Relaxed point defects in BeMg3Li2In2Te8 (C2)

Each is one defect in a periodic cell, named by the atoms that it adds and removes. Nearby atoms may have rearranged, and its site needn't be the most stable one. Unless it was free, the lattice is the bulk crystal's, which may come from another functional.

One interstitial In atom (Be3In7Li6Mg9Te24, charge +3), loosely relaxed in r2SCAN+rVV10:
49
Lattice="4.4849 -6.2417 8.9848 -4.4849 -6.2417 -8.9848 8.9671 0 -8.96" pbc="T T T"
Be 4.48 -6.241 -17.914
Mg 4.43 -6.227 -13.436
Te 6.723 -4.673 -13.406
Li 6.881 -3.028 -11.31
In 6.787 -9.332 -11.084
Te 4.496 -7.684 -11.005
Mg 0.029 -6.305 -9.101
Be 4.295 -6.242 -9.037
Te 6.52 -4.794 -8.987
Te 6.945 -11.058 -8.899
Te 2.362 -4.787 -8.946
Te 4.236 -7.674 -6.91
Te 9.034 -1.405 -6.894
In 1.903 -9.669 -6.772
Li 6.671 -9.433 -6.813
Te -0.07 -7.781 -6.774
Li 2.128 -3.105 -6.844
In 6.682 -2.827 -6.837
Te 9.09 -7.768 -6.701
In 6.695 -6.431 -6.718
Te 4.303 -1.533 -6.725
Mg 4.514 -12.427 -4.493
Te 6.72 -10.792 -4.533
Mg 0.014 -6.262 -4.472
Te 6.694 -4.661 -4.541
Te 2.128 -4.506 -4.541
Te 2.225 -10.911 -4.363
Mg 4.217 -6.22 -4.341
Mg 9.144 -6.209 -4.325
Te 4.665 -1.631 -2.341
Li 2.291 -9.35 -2.153
In 6.754 -9.338 -2.172
Te 9.097 -7.851 -2.164
Te 0.117 -7.802 -2.221
In 2.31 -3.071 -2.16
Te 4.46 -7.726 -2.023
Li 6.846 -3.1 -1.992
Te 0.026 -1.443 -1.972
Te 2.071 -11.135 -0.114
Mg 0.195 -6.154 -0.086
Te 6.535 -4.941 -0.072
Be 4.455 -6.293 -0.028
Mg 9.023 -6.206 0.03
Te 2.531 -4.752 0.058
In 2.531 -9.628 2.133
Te 4.454 -7.64 2.068
Li 2.2 -3.107 2.18
Te 2.284 -4.523 4.476
Mg 4.438 -6.278 4.581

One interstitial In atom (Be3In7Li6Mg9Te24, charge +1), relaxed in r2SCAN+rVV10:
49
Lattice="4.4849 -6.2417 8.9848 -4.4849 -6.2417 -8.9848 8.9671 0 -8.96" pbc="T T T"
Mg 4.422 -6.319 -13.465
In 6.768 -9.301 -11.064
Te 4.474 -7.689 -10.996
Li 6.757 -3.293 -11.006
Mg 0.025 -6.266 -8.968
Be 4.454 -6.276 -8.956
Be 8.936 -0.054 -8.957
Te 6.94 -11.069 -8.901
Te 6.525 -4.905 -8.932
Te 2.428 -4.845 -8.894
In 2.215 -9.345 -6.867
Te 4.488 -7.707 -6.945
Te 8.959 -1.483 -6.934
Li 6.675 -9.361 -6.787
Li 2.192 -3.13 -6.801
In 6.656 -3.087 -6.815
Te -0.097 -7.821 -6.715
Te 8.921 -7.827 -6.68
Te 4.364 -1.546 -6.75
Te -2.252 -4.728 -4.59
Mg 4.509 -12.47 -4.499
Te 2.33 -10.783 -4.475
Te 6.736 -10.849 -4.519
Mg 4.436 -6.276 -4.506
Mg 0.057 -6.248 -4.467
Te 2.231 -4.587 -4.518
Te 11.184 -4.51 -4.463
Mg 8.823 -6.061 -4.448
Te 6.607 -4.538 -4.429
In 11.243 -7.871 -4.333
Li 2.288 -9.335 -2.197
Te 0.106 -7.77 -2.187
Te 8.988 -7.794 -2.195
Te 4.607 -1.551 -2.246
In 6.698 -9.417 -2.133
Te 4.474 -7.706 -2.057
In 2.349 -3.144 -2.138
Li 6.79 -3.108 -2.137
Te 0.054 -1.488 -2.03
Te 2.042 -11.183 -0.211
Te 6.532 -4.837 -0.064
Be 4.499 -6.268 -0.041
Mg 8.982 -6.162 0.044
Mg 0.034 -6.196 0.052
Te 2.472 -4.841 0.069
In 2.256 -9.475 1.916
Te 4.515 -7.701 1.983
Li 2.183 -3.12 2.154
Mg 4.597 -6.112 4.463

One interstitial In atom (Be3In7Li6Mg9Te24, charge +2, atomic moments summing to 0.6 μB), relaxed in r2SCAN+rVV10:
49
Lattice="4.4849 -6.2417 8.9848 -4.4849 -6.2417 -8.9848 8.9671 0 -8.96" pbc="T T T"
Mg 4.428 -6.295 -13.477
In 6.765 -9.32 -11.057
Te 4.485 -7.692 -11.023
Li 6.764 -3.298 -10.955
Mg 0.029 -6.282 -8.957
Be 4.463 -6.286 -8.966
Be 8.903 -0.052 -8.975
Te 6.943 -11.052 -8.878
Te 2.436 -4.853 -8.902
Te 6.54 -4.927 -8.911
Te 4.49 -7.7 -6.951
Te 8.965 -1.48 -6.951
In 2.211 -9.324 -6.873
Li 6.678 -9.333 -6.771
Li 2.179 -3.129 -6.814
In 6.647 -3.074 -6.822
Te 4.347 -1.549 -6.775
Te -0.127 -7.834 -6.696
Te 8.974 -7.828 -6.623
Te -2.232 -4.647 -4.584
Te 2.237 -4.606 -4.556
Te 6.739 -10.847 -4.537
Te 2.389 -10.745 -4.476
Mg 4.441 -6.297 -4.497
Mg 0.067 -6.249 -4.456
Te 11.207 -4.635 -4.45
Mg 4.525 -0.003 -4.516
Mg 8.741 -6.023 -4.428
Te 6.565 -4.496 -4.42
In 11.192 -7.856 -4.311
Li 2.305 -9.311 -2.2
Te 0.099 -7.787 -2.187
Te 9.014 -7.782 -2.222
In 2.353 -3.174 -2.181
Te 4.585 -1.547 -2.246
In 6.696 -9.448 -2.146
Li 6.78 -3.094 -2.115
Te 0.019 -1.484 -2.104
Te 4.502 -7.699 -2.018
Te 2.033 -11.206 -0.259
Be 4.488 -6.246 -0.012
Te 6.52 -4.835 -0.048
Mg 0.045 -6.21 0.058
Mg 8.987 -6.133 0.051
Te 2.458 -4.833 0.056
In 2.26 -9.515 1.869
Te 4.468 -7.703 2.042
Li 2.168 -3.155 2.161
Mg 4.703 -6.095 4.472

Te in place of one Li atom (Be3In6Li5Mg9Te25, charge +1), loosely relaxed in r2SCAN+rVV10:
48
Lattice="4.4849 -6.2417 8.9848 -4.4849 -6.2417 -8.9848 8.9671 0 -8.96" pbc="T T T"
Mg 4.524 -6.175 -13.341
Li 6.769 -3.11 -11.173
In 6.772 -9.223 -11.014
Te 4.444 -7.7 -10.976
Te 6.931 -11.138 -8.973
Te 6.469 -4.799 -9.049
Mg 0.001 -6.278 -8.873
Be 4.461 -6.26 -8.939
Mg 8.884 -6.163 -8.865
Te 2.417 -4.876 -8.89
Te 4.548 -7.7 -6.925
Te 8.647 -1.265 -6.911
Li 6.64 -9.452 -6.822
In 2.248 -9.302 -6.798
Li 2.103 -3.17 -6.811
In 6.464 -3.136 -6.816
Te -0.1 -7.904 -6.694
Te 8.832 -7.885 -6.746
Te 4.227 -1.537 -6.71
Te 2.271 -4.649 -4.552
Mg 4.487 -12.44 -4.471
Te 6.734 -10.861 -4.511
Mg 0.032 -6.258 -4.536
Mg 4.516 -6.28 -4.471
Mg 8.819 -6.326 -4.497
Te -2.179 -4.607 -4.474
Te 2.288 -10.787 -4.424
Te 6.71 -4.575 -4.442
Te 11.16 -4.812 -4.232
In 2.349 -3.029 -2.301
Te 9.025 -7.841 -2.216
Te 0.087 -7.733 -2.199
Li 6.767 -3.147 -2.151
Te 4.633 -1.517 -2.211
In 6.754 -9.424 -2.117
Li 2.277 -9.331 -2.137
Te 0.026 -1.479 -2.073
Te 4.516 -7.721 -2.022
Te 2.495 -5.041 -0.273
Te 2.076 -11.091 -0.064
Be 4.66 -6.322 0.019
Mg 8.948 -6.248 0.009
Te 6.576 -4.802 -0.019
In 2.193 -9.378 2.143
Te 4.465 -7.696 2.052
Te 1.36 -3.744 2.109
Mg 4.626 -6.261 4.461
Be 4.534 -6.223 8.878

Te in place of one Li atom (Be3In6Li5Mg9Te25, charge -1), relaxed in r2SCAN+rVV10:
48
Lattice="4.4849 -6.2417 8.9848 -4.4849 -6.2417 -8.9848 8.9671 0 -8.96" pbc="T T T"
Mg 4.565 -6.331 -13.369
Mg -0.061 -6.245 -13.372
In 6.676 -9.358 -11.131
Li 6.843 -3.143 -11.102
Te 4.382 -7.719 -10.921
Be 8.852 -12.399 -8.997
Te 6.409 -4.849 -8.974
Te 6.854 -10.989 -8.862
Mg -0.058 -6.268 -8.857
Be 4.413 -6.292 -8.873
Mg 8.967 -6.032 -8.865
Te 2.393 -4.886 -8.886
Te 8.768 -1.326 -6.919
Te 4.489 -7.666 -6.811
Li 2.164 -3.22 -6.752
In 6.588 -3.127 -6.768
In 2.21 -9.317 -6.745
Li 6.696 -9.308 -6.72
Te -0.162 -7.904 -6.669
Te 8.904 -7.733 -6.674
Te 4.286 -1.577 -6.654
Te 6.774 -11.009 -4.567
Te 11.084 -4.356 -4.618
Mg 0.029 -6.275 -4.476
Te 2.246 -10.788 -4.365
Mg 9.022 -6.154 -4.416
Te -2.212 -4.63 -4.439
Te 2.187 -4.565 -4.441
Te 6.709 -4.622 -4.398
Mg 4.433 -6.228 -4.33
In 6.966 -9.555 -2.214
Te 9.143 -7.82 -2.208
Te -0.163 -1.213 -2.152
Li 2.253 -9.245 -2.073
Te -0.041 -7.741 -2.135
Li 6.688 -3.16 -2.107
Te 4.48 -1.595 -2.136
Te 4.73 -7.924 -2.034
In 2.06 -2.992 -2.033
Te 2.797 -5.71 -0.726
Te 2.016 -11.06 -0.003
Te 6.644 -4.856 0.043
Be 4.842 -6.532 0.108
Mg 9.019 -6.275 0.073
Te 1.461 -3.639 0.724
In 2.214 -9.327 2.196
Te 4.563 -7.744 2.221
Mg 4.351 -5.99 4.449

Te in place of one Li atom (Be3In6Li5Mg9Te25, charge -3), loosely relaxed in r2SCAN+rVV10:
48
Lattice="4.4849 -6.2417 8.9848 -4.4849 -6.2417 -8.9848 8.9671 0 -8.96" pbc="T T T"
Te 4.287 -6.7 -15.674
Mg 0.091 -6.266 -13.456
Mg 4.709 -5.875 -13.208
In 6.718 -9.309 -11.209
Te 4.32 -7.794 -11.16
Li 6.712 -2.986 -10.895
Te 6.124 -5.059 -9.16
Be 4.228 -6.462 -9.057
Te 6.979 -10.965 -9.006
Mg -0.058 -6.342 -8.938
Mg 8.837 -6.05 -8.832
Te 2.31 -4.911 -8.84
Te 9.227 -3.756 -7.327
Te 4.381 -7.862 -6.954
In 6.575 -3.359 -6.865
In 2.035 -9.42 -6.788
Te -0.359 -7.995 -6.757
Te 8.869 -7.971 -6.772
Te 4.424 -1.571 -6.768
Li 6.671 -9.535 -6.716
Li 2.254 -3.192 -6.726
Mg 9.065 -5.705 -5.182
Mg 0.01 -6.3 -4.605
Mg 4.439 -6.474 -4.462
Te 2.285 -4.716 -4.491
Te 2.308 -10.904 -4.406
Te 6.567 -4.802 -4.402
Te 6.733 -10.817 -4.311
Te -1.941 -4.369 -4.301
Te 9.061 -7.627 -2.434
Li 2.222 -9.233 -2.228
Te 0.022 -7.652 -2.207
Li 6.708 -3.278 -2.217
Te 4.573 -1.64 -2.237
In 6.884 -9.312 -2.009
Te 4.541 -7.814 -1.969
In 2.336 -3.323 -2.008
Te 0.139 -1.525 -1.804
Te 2.214 -10.927 -0.147
Mg 9.156 -6.267 -0.072
Be 4.749 -6.384 -0.009
Te 2.729 -5.144 0.027
Te 6.703 -4.897 -0.017
Be 0.175 -12.259 0.084
Te 4.598 -7.727 2.133
In 2.271 -9.376 2.181
Te 2.536 -4.667 4.497
Mg 4.608 -6.421 4.7

Te in place of one Li atom (Be3In6Li5Mg9Te25, charge +2, atomic moments summing to 0.6 μB), relaxed in r2SCAN+rVV10:
48
Lattice="4.4849 -6.2417 8.9848 -4.4849 -6.2417 -8.9848 8.9671 0 -8.96" pbc="T T T"
Mg 4.486 -6.14 -13.312
Li 6.767 -3.134 -11.153
Te 4.444 -7.69 -10.961
In 6.763 -9.22 -10.933
Mg -0.053 -6.256 -9.008
Mg 8.866 -6.22 -8.965
Te 6.466 -4.822 -9.033
Te 6.923 -11.14 -8.914
Be 4.432 -6.264 -8.927
Te 2.38 -4.887 -8.887
Te 4.477 -7.707 -6.918
Te 8.708 -1.239 -6.899
In 2.258 -9.42 -6.807
Li 6.648 -9.389 -6.806
Te 8.854 -7.815 -6.753
Li 2.122 -3.157 -6.818
In 6.525 -3.146 -6.815
Te -0.11 -7.875 -6.739
Te 4.282 -1.562 -6.712
Te 2.231 -4.685 -4.579
Mg 4.497 -12.446 -4.487
Te 6.71 -10.826 -4.511
Mg 4.516 -6.272 -4.471
Mg 8.837 -6.341 -4.452
Mg -0.055 -6.229 -4.486
Te -2.224 -4.574 -4.482
Te 2.263 -10.832 -4.417
Te 6.734 -4.588 -4.448
Te 11.194 -4.797 -4.161
In 2.307 -3.041 -2.35
Te 4.623 -1.573 -2.262
Li 2.319 -9.348 -2.157
Te 9.034 -7.862 -2.193
Te 0.116 -7.792 -2.242
Li 6.794 -3.151 -2.167
In 6.738 -9.416 -2.106
Te -0.003 -1.493 -2.055
Te 4.501 -7.711 -2.03
Te 2.477 -4.998 -0.242
Te 2.05 -11.068 -0.078
Te 6.554 -4.833 -0.057
Be 4.629 -6.342 0.008
Mg 8.946 -6.258 0.017
Te 4.469 -7.698 2.044
In 2.189 -9.353 2.129
Te 1.656 -3.558 2.196
Mg 4.613 -6.317 4.478
Be 4.526 -6.209 8.871

Te in place of one Li atom (Be3In6Li5Mg9Te25, charge -2, atomic moments summing to 0.6 μB), loosely relaxed in r2SCAN+rVV10:
48
Lattice="4.4849 -6.2417 8.9848 -4.4849 -6.2417 -8.9848 8.9671 0 -8.96" pbc="T T T"
Mg 4.561 -6.328 -13.357
Mg -0.03 -6.216 -13.377
In 6.677 -9.375 -11.108
Li 6.874 -3.133 -11.089
Te 4.382 -7.719 -10.915
Be 8.8 -12.353 -8.952
Te 6.407 -4.857 -8.964
Mg -0.044 -6.271 -8.9
Be 4.407 -6.296 -8.871
Mg 8.981 -6.041 -8.863
Te 2.405 -4.876 -8.878
Te 6.817 -10.928 -8.791
Te 8.764 -1.328 -6.896
In 2.209 -9.327 -6.761
Te 4.502 -7.713 -6.842
Li 2.182 -3.211 -6.776
Li 6.717 -9.257 -6.69
Te -0.163 -7.938 -6.727
Te 8.932 -7.733 -6.659
In 6.6 -3.142 -6.746
Te 4.306 -1.58 -6.651
Te 6.797 -10.969 -4.602
Te 2.253 -4.724 -4.63
Te 11.058 -4.264 -4.637
Mg 0.057 -6.324 -4.527
Te 2.245 -10.777 -4.371
Mg 9.058 -6.13 -4.413
Te -2.185 -4.651 -4.422
Te 6.711 -4.65 -4.381
Mg 4.459 -6.31 -4.343
In 6.981 -9.561 -2.217
Te 9.164 -7.817 -2.212
Te 4.504 -1.554 -2.176
Li 2.237 -9.242 -2.059
Te -0.057 -7.745 -2.143
Li 6.668 -3.142 -2.102
In 1.979 -3.01 -2.148
Te 4.732 -7.967 -2.003
Te 2.809 -5.699 -0.685
Te 2.008 -11.056 0.022
Te 6.636 -4.881 0.039
Be 4.829 -6.565 0.139
Mg 9.029 -6.275 0.075
Te 1.399 -3.676 0.748
In 2.238 -9.333 2.22
Te 4.571 -7.737 2.278
Mg 4.304 -5.933 4.492
Te 4.191 -7.32 6.88

Te in place of one Mg atom (Be3In6Li6Mg8Te25, charge +2), loosely relaxed in r2SCAN+rVV10:
48
Lattice="4.4849 -6.2417 8.9848 -4.4849 -6.2417 -8.9848 8.9671 0 -8.96" pbc="T T T"
Mg 4.454 -6.271 -13.492
Te 6.685 -4.595 -13.423
Li 6.814 -3.093 -11.18
In 6.623 -9.44 -11.076
Te 4.452 -7.695 -11.026
Mg -0.014 -6.262 -8.965
Be 4.326 -6.327 -8.962
Te 6.24 -4.73 -9.027
Be 8.954 -0.052 -8.958
Te 6.919 -11.112 -8.892
Te 2.378 -4.829 -8.913
Li 6.528 -9.391 -6.852
Te 4.432 -7.698 -6.932
Te 8.945 -1.481 -6.938
In 2.183 -9.372 -6.797
Li 2.199 -3.148 -6.778
In 6.627 -3.046 -6.751
Te 8.877 -7.908 -6.704
Te -0.115 -7.817 -6.694
Te 4.334 -1.514 -6.724
Mg 4.49 -12.378 -4.492
Te 6.757 -10.793 -4.545
Mg 4.485 -6.279 -4.479
Mg -0.013 -6.133 -4.527
Te 2.258 -4.621 -4.496
Te 6.712 -4.623 -4.47
Te 2.22 -10.807 -4.411
Mg 8.976 -6.142 -4.446
Te 0.105 -7.914 -2.284
Te 9.084 -7.803 -2.259
Te 4.65 -1.521 -2.267
Li 6.782 -3.155 -2.188
In 2.356 -3.049 -2.209
Li 2.443 -9.41 -2.104
In 6.795 -9.377 -2.146
Te 4.539 -7.711 -2.032
Te 0.028 -1.486 -2.02
Te 2.035 -11.129 -0.065
Be 4.626 -6.348 0.002
Mg 8.958 -6.231 -0.01
Te -0.007 -6.134 -0.014
Te 6.544 -4.813 -0.037
Te 2.709 -4.755 0.069
In 2.36 -9.448 2.11
Te 4.526 -7.697 2.068
Li 2.152 -3.1 2.217
Mg 4.51 -6.271 4.535
Te 2.278 -4.601 4.464

Te in place of one Mg atom (Be3In6Li6Mg8Te25, charge +1, atomic moments summing to 0.6 μB), loosely relaxed in r2SCAN+rVV10:
48
Lattice="4.4849 -6.2417 8.9848 -4.4849 -6.2417 -8.9848 8.9671 0 -8.96" pbc="T T T"
Mg 4.46 -6.275 -13.475
Te 6.687 -4.598 -13.424
Li 6.791 -3.128 -11.147
In 6.64 -9.436 -11.041
Te 4.444 -7.709 -11.006
Mg -0.064 -6.243 -8.987
Te 6.156 -4.729 -9.009
Be 4.296 -6.346 -8.925
Te 2.342 -4.851 -8.896
Be 8.965 -0.056 -8.945
Te 6.936 -11.107 -8.849
Te 4.444 -7.734 -6.903
Te 8.94 -1.505 -6.92
In 2.186 -9.385 -6.78
Li 6.679 -9.313 -6.811
Te -0.129 -7.852 -6.757
Te 8.892 -7.727 -6.821
Li 2.201 -3.176 -6.753
In 6.626 -3.101 -6.74
Te 4.341 -1.541 -6.697
Mg -0.026 -6.152 -4.608
Mg 4.483 -12.379 -4.49
Te 6.751 -10.807 -4.534
Mg 4.497 -6.296 -4.458
Mg 8.981 -6.209 -4.5
Te 2.262 -4.648 -4.467
Te 2.211 -10.815 -4.385
Te 6.725 -4.64 -4.429
Te 0.093 -7.922 -2.41
Te 4.654 -1.513 -2.273
Te 9.087 -7.787 -2.247
Li 6.774 -3.164 -2.158
In 2.386 -3.076 -2.164
Li 2.412 -9.387 -2.077
In 6.821 -9.39 -2.132
Te 4.555 -7.73 -2.007
Te 0.037 -1.514 -1.999
Te -0.002 -5.774 -0.541
Te 2.012 -11.093 -0.022
Be 4.664 -6.368 0.039
Mg 8.997 -6.25 0.025
Te 6.589 -4.842 -0.015
Te 2.748 -4.785 0.086
In 2.209 -9.335 2.149
Te 4.527 -7.737 2.093
Li 2.139 -3.157 2.237
Mg 4.511 -6.299 4.546
Te 2.275 -4.627 4.511

Te in place of one Be atom (Be2In6Li6Mg9Te25, charge +1, atomic moments summing to 0.6 μB), loosely relaxed in r2SCAN+rVV10:
48
Lattice="4.4849 -6.2417 8.9848 -4.4849 -6.2417 -8.9848 8.9671 0 -8.96" pbc="T T T"
Mg 4.454 -6.104 -13.364
In 6.713 -9.184 -11.181
Li 6.757 -3.246 -11.185
Te 4.415 -7.609 -11.011
Mg 0.052 -6.223 -8.975
Be 4.477 -6.227 -8.955
Te 6.525 -4.828 -8.983
Te 8.373 -0.357 -8.951
Te 2.458 -4.816 -8.877
Te 6.467 -10.63 -8.78
Te 4.455 -7.685 -6.962
In 2.201 -9.359 -6.872
Te -0.109 -7.826 -6.76
Li 2.226 -3.09 -6.797
Te 8.994 -7.748 -6.73
In 6.577 -3.281 -6.661
Te 4.431 -1.543 -6.706
Li 6.72 -9.099 -6.559
Te 8.977 -1.753 -6.503
Te 2.312 -4.699 -4.628
Mg 4.498 -12.423 -4.479
Te 2.282 -10.797 -4.483
Te 6.701 -10.765 -4.486
Mg 4.468 -6.402 -4.463
Mg 0.02 -6.227 -4.532
Te -2.21 -4.624 -4.546
Mg 9 -6.253 -4.432
Te 11.21 -4.61 -4.418
Te 6.688 -4.76 -4.329
Te 0.093 -1.796 -2.494
In 2.502 -3.243 -2.277
Te 4.66 -1.537 -2.255
Li 2.278 -9.309 -2.243
Te 0.096 -7.752 -2.244
Te 9.134 -7.819 -2.183
Li 6.817 -3.129 -2.184
In 6.801 -9.343 -2.083
Te 4.49 -7.747 -1.997
Te 2.201 -10.957 -0.104
Te 6.465 -4.82 -0.087
Be 4.467 -6.264 -0.02
Mg -0.005 -6.175 -0.008
Mg 8.842 -6.222 0.018
Te 2.446 -4.843 -0.004
Te 4.57 -7.647 2.01
In 2.317 -9.305 2.132
Li 2.308 -3.263 2.176
Mg 4.538 -6.162 4.383

Te in place of one In atom (Be3In5Li6Mg9Te25, charge +3), loosely relaxed in r2SCAN+rVV10:
48
Lattice="4.4849 -6.2417 8.9848 -4.4849 -6.2417 -8.9848 8.9671 0 -8.96" pbc="T T T"
Mg 4.277 -6.416 -13.497
Mg 0.093 -6.271 -13.381
Te 6.564 -4.707 -13.319
In 6.717 -9.394 -11.151
Li 6.878 -3 -11.065
Te 4.422 -7.772 -11.031
Be 4.402 -6.269 -9.053
Te 6.505 -4.925 -9.105
Te 6.861 -11.053 -8.902
Mg 0.073 -6.305 -8.942
Te 2.399 -4.81 -8.949
Be 8.797 -0.055 -8.896
Te 4.49 -7.664 -7.007
Te 8.957 -1.525 -6.963
In 6.726 -3.22 -6.888
Li 2.258 -3.051 -6.918
Li 6.587 -9.4 -6.797
Te 8.945 -7.921 -6.691
Te -0.138 -7.832 -6.687
Te 4.486 -1.645 -6.616
In 2.238 -9.227 -6.538
Mg 4.363 -6.172 -4.611
Te 6.784 -4.83 -4.61
Te 2.119 -4.489 -4.623
Te 6.723 -10.815 -4.534
Mg 0.004 -6.222 -4.477
Mg 9.09 -6.296 -4.364
Te 2.434 -10.767 -4.237
Li 6.812 -3.234 -2.444
Te 0.051 -7.849 -2.275
In 6.74 -9.349 -2.17
Te 4.464 -7.647 -2.191
In 2.262 -3.061 -2.236
Te 4.648 -1.667 -2.167
Te 9.064 -7.836 -2.135
Te 0.087 -1.28 -2.08
Li 2.305 -9.261 -2.009
Be 4.208 -6.185 -0.318
Mg -0.026 -6.266 -0.074
Te 1.958 -11.165 0.023
Te 2.305 -4.77 -0.031
Mg 9.039 -6.338 0.135
Te 6.433 -5.089 0.443
Te 5.018 -7.09 1.827
Li 2.168 -3.147 2.135
Te 2.301 -9.482 2.259
Te 2.237 -4.594 4.405
Mg 4.607 -5.96 4.542

Li in place of one Te atom (Be3In6Li7Mg9Te23, charge +1), relaxed in r2SCAN+rVV10:
48
Lattice="4.4849 -6.2417 8.9848 -4.4849 -6.2417 -8.9848 8.9671 0 -8.96" pbc="T T T"
Mg 4.365 -6.233 -13.603
Te 6.694 -4.631 -13.435
Li 6.898 -2.8 -11.446
Te 4.42 -7.711 -11.069
In 6.761 -9.428 -10.981
Li 6.541 -5.964 -10.958
Be 3.791 -6.665 -8.995
Be -4.435 -6.233 -8.908
Mg -0.108 -6.207 -8.905
Te 2.327 -4.801 -8.88
Te 6.906 -11.127 -8.808
Mg 8.902 -5.788 -8.566
In 7.016 -3.601 -7.414
Te 4.445 -7.696 -6.944
Te 9.011 -1.461 -6.941
In 2.195 -9.428 -6.76
Li 6.691 -9.3 -6.809
Te 4.689 -1.867 -6.769
Li 2.287 -3.086 -6.714
Te -0.047 -7.792 -6.64
Te 8.866 -7.705 -6.584
Te 6.808 -4.576 -4.612
Mg 4.545 -0.164 -4.586
Te 6.646 -10.827 -4.548
Mg 4.561 -6.158 -4.478
Te 2.359 -10.871 -4.391
Mg 0.038 -6.198 -4.416
Te 2.252 -4.592 -4.438
Mg 8.968 -6.197 -4.261
In 6.665 -9.385 -2.175
Li 2.173 -9.192 -2.164
Li 6.677 -3.279 -2.242
Te 4.628 -1.527 -2.174
Te 9.028 -7.906 -2.099
In 2.353 -3.098 -2.084
Te 4.459 -7.645 -2.027
Te 0.116 -1.381 -2
Te -0.131 -7.495 -1.929
Te 2.02 -10.956 -0.049
Te 6.575 -4.874 -0.001
Be 4.514 -6.264 0.05
Te 2.512 -4.772 0.15
Mg 8.964 -6.343 0.17
In 2.206 -9.222 2.127
Te 4.54 -7.674 2.102
Li 2.223 -3.059 2.279
Mg 4.556 -6.192 4.536
Te 2.279 -4.581 4.564

Li in place of one Te atom (Be3In6Li7Mg9Te23, charge +3), loosely relaxed in r2SCAN+rVV10:
48
Lattice="4.4849 -6.2417 8.9848 -4.4849 -6.2417 -8.9848 8.9671 0 -8.96" pbc="T T T"
Mg 4.566 -5.249 -11.878
Li 6.944 -3.197 -11.268
In 6.772 -9.339 -11.143
Te 4.409 -7.873 -10.981
Te 6.505 -5.063 -9.185
Be 4.43 -6.497 -8.965
Mg 0.068 -6.343 -8.994
Te 2.467 -4.901 -9.002
Te 6.949 -11.138 -8.913
In 2.193 -9.476 -6.885
Te 4.409 -7.751 -6.879
Li 2.204 -3.167 -6.88
Li 6.521 -9.392 -6.767
Te 8.864 -7.952 -6.787
Te -0.094 -7.908 -6.768
In 6.063 -3.724 -6.83
Te 4.44 -1.585 -6.799
Li 8.96 -11.043 -6.439
Te -2.247 -4.748 -4.615
Te 2.203 -4.605 -4.572
Te 2.34 -10.927 -4.508
Te 6.805 -10.95 -4.491
Mg 8.992 -6.41 -4.511
Mg 0.045 -6.315 -4.542
Mg 4.548 -0.078 -4.477
Mg 4.319 -6.38 -4.42
Te 6.686 -4.86 -4.445
Te 11.146 -4.699 -4.445
Te 9.064 -8.06 -2.296
Te 0.149 -7.898 -2.299
Li 6.726 -3.253 -2.256
Te 4.629 -1.635 -2.257
Li 2.274 -9.558 -2.174
In 6.571 -9.327 -2.169
In 2.339 -3.151 -2.201
Te 0.042 -1.483 -2.105
Te 4.329 -7.753 -1.975
Be 0.059 -12.137 -0.599
Mg 9.016 -6.353 -0.141
Mg 0.086 -6.347 -0.062
Te 6.591 -4.933 -0.123
Be 4.491 -6.24 -0.019
Te 2.423 -4.845 0.027
Te 2.112 -11.159 0.079
Te 4.607 -7.634 2.021
In 2.373 -9.2 2.162
Li 2.293 -3.292 2.234
Mg 4.523 -6.212 4.462

Li in place of one Te atom (Be3In6Li7Mg9Te23, charge -1), loosely relaxed in r2SCAN+rVV10:
48
Lattice="4.4849 -6.2417 8.9848 -4.4849 -6.2417 -8.9848 8.9671 0 -8.96" pbc="T T T"
Mg 4.603 -6.202 -13.43
In 6.845 -9.362 -11.203
Te 4.445 -7.863 -11.126
Li 6.886 -3.163 -10.935
Be 4.601 -6.487 -9.099
Te 7.014 -11.085 -8.966
Be -4.29 -6.189 -8.976
Te 2.582 -4.911 -8.966
Mg 0.058 -6.233 -8.945
Mg 7.225 -6.17 -8.851
In 7.31 -3.17 -7.703
Li 4.876 -4.641 -7.174
Te 4.5 -7.769 -6.988
Li 2.266 -3.043 -6.858
Te 9.308 -1.279 -6.891
Li 6.783 -9.389 -6.797
Te 8.84 -7.627 -6.841
Te 4.694 -1.714 -6.829
In 2.221 -9.411 -6.737
Te -0.069 -7.806 -6.673
Te 6.761 -4.578 -4.877
Te 2.347 -4.637 -4.574
Mg 4.54 -0.113 -4.556
Te 6.759 -10.903 -4.525
Mg 4.62 -6.308 -4.473
Mg 8.939 -6.22 -4.493
Te -2.184 -4.439 -4.453
Te 2.291 -10.935 -4.373
Mg 0.009 -6.154 -4.447
Li 6.75 -3.334 -2.389
In 6.831 -9.389 -2.174
Li 2.16 -9.137 -2.212
Te 9.137 -7.82 -2.219
Te 4.671 -1.587 -2.219
In 2.404 -3.209 -2.11
Te 4.564 -7.717 -2.047
Te -0.105 -7.469 -1.996
Te 0.126 -1.49 -1.985
Te 2.176 -10.93 -0.134
Be 4.513 -6.203 -0.009
Mg 9.014 -6.221 0.046
Te 2.38 -5.007 -0.028
Te 6.577 -4.832 -0.039
Te 4.528 -7.665 2.034
In 2.17 -9.218 2.089
Li 2.288 -3.237 2.055
Te 2.293 -4.67 4.425
Mg 4.524 -6.319 4.538
